Relaxed structures: In0.125Ga0.875As/Al0.4375Ga0.5625As on GaAs(001)

Each layer is strained to the substrate's lattice, and an alloy is one quasirandom cell.

A superlattice of the two layers (Al10As48Ga34In4), relaxed in r2SCAN:
96
Lattice="7.9917 0 0 0 7.9917 0 0 0 34.2593" pbc="T T T"
Ga 0.022 4.021 0.712
Ga 3.976 4.016 0.729
In 0.024 7.98 0.717
Ga 3.97 7.973 0.731
As 5.999 4.095 2.09
As 1.995 4 2.188
As 5.903 7.895 2.176
As 2.085 0.005 2.274
In 5.985 2.02 3.629
Ga 2.012 5.98 3.648
Ga 5.979 5.975 3.638
Ga 2.016 2.02 3.653
As 0.088 1.999 5.136
As 3.998 5.978 5.078
As 7.99 5.993 5.056
As 3.915 2.008 5.158
Ga 0.016 4.012 6.512
Ga 3.985 4.01 6.514
Ga 0.015 7.976 6.512
Ga 3.984 7.973 6.515
As 5.995 -0.001 7.923
As 2.013 4.01 7.924
As 5.983 3.997 7.903
As 2 7.979 7.944
Ga 2.014 2.012 9.335
Ga 5.98 2.011 9.335
Ga 2.014 5.982 9.335
Ga 5.978 5.981 9.333
As 0.003 2.085 10.712
As 0.012 5.91 10.69
As 3.996 1.995 10.79
As 3.983 5.996 10.77
Ga 0.023 4.012 12.196
Ga 3.984 4.008 12.198
In 0.024 7.981 12.218
Ga 3.979 7.977 12.211
As 5.999 4.082 13.573
As 2.006 3.995 13.659
As 5.899 7.9 13.673
As 2.098 0.005 13.758
Ga 2.029 2.023 15.133
In 5.985 2.023 15.132
Ga 2.019 5.972 15.121
Ga 5.972 5.965 15.118
As 7.99 5.987 16.521
As 0.105 2 16.622
As 3.996 5.963 16.567
As 3.912 2.017 16.661
Al 0.021 4.017 17.981
Ga 3.978 4.014 18.038
Al 0.02 7.966 17.972
Ga 3.978 7.965 17.993
As 1.984 4.016 19.436
As 6.007 3.997 19.394
As 1.991 7.968 19.419
As 6 7.986 19.378
Al 1.995 1.994 20.811
Ga 5.994 1.994 20.804
Ga 5.995 5.994 20.809
Ga 1.997 5.994 20.851
As 3.996 1.996 22.219
As 7.99 1.992 22.223
As 4.006 5.994 22.235
As 7.981 5.998 22.239
Ga 4.001 0.002 23.64
Al 7.986 0.002 23.64
Ga 4 3.993 23.639
Ga 7.986 3.994 23.636
As 1.993 0.001 25.047
As 5.996 0.003 25.053
As 1.997 3.994 25.053
As 5.993 3.991 25.058
Al 1.993 1.994 26.461
Al 5.995 1.993 26.468
Al 1.991 5.998 26.458
Ga 5.992 5.996 26.461
As 3.995 1.989 27.861
As 7.988 1.995 27.881
As 3.992 6.003 27.866
As 7.989 5.997 27.884
Ga 3.998 0.002 29.297
Al 7.985 0.002 29.301
Ga 3.998 3.994 29.255
Al 7.985 3.994 29.291
As 1.997 0.012 30.709
As 5.989 0.004 30.726
As 2.016 3.984 30.668
As 5.969 3.993 30.688
Al 2.019 2.018 32.119
Ga 5.964 2.017 32.133
Ga 2.017 5.976 32.073
Ga 5.962 5.977 32.119
As 0.017 5.908 33.447
As 0.003 2.096 33.485
As 3.964 5.993 33.545
As 3.985 1.999 33.587
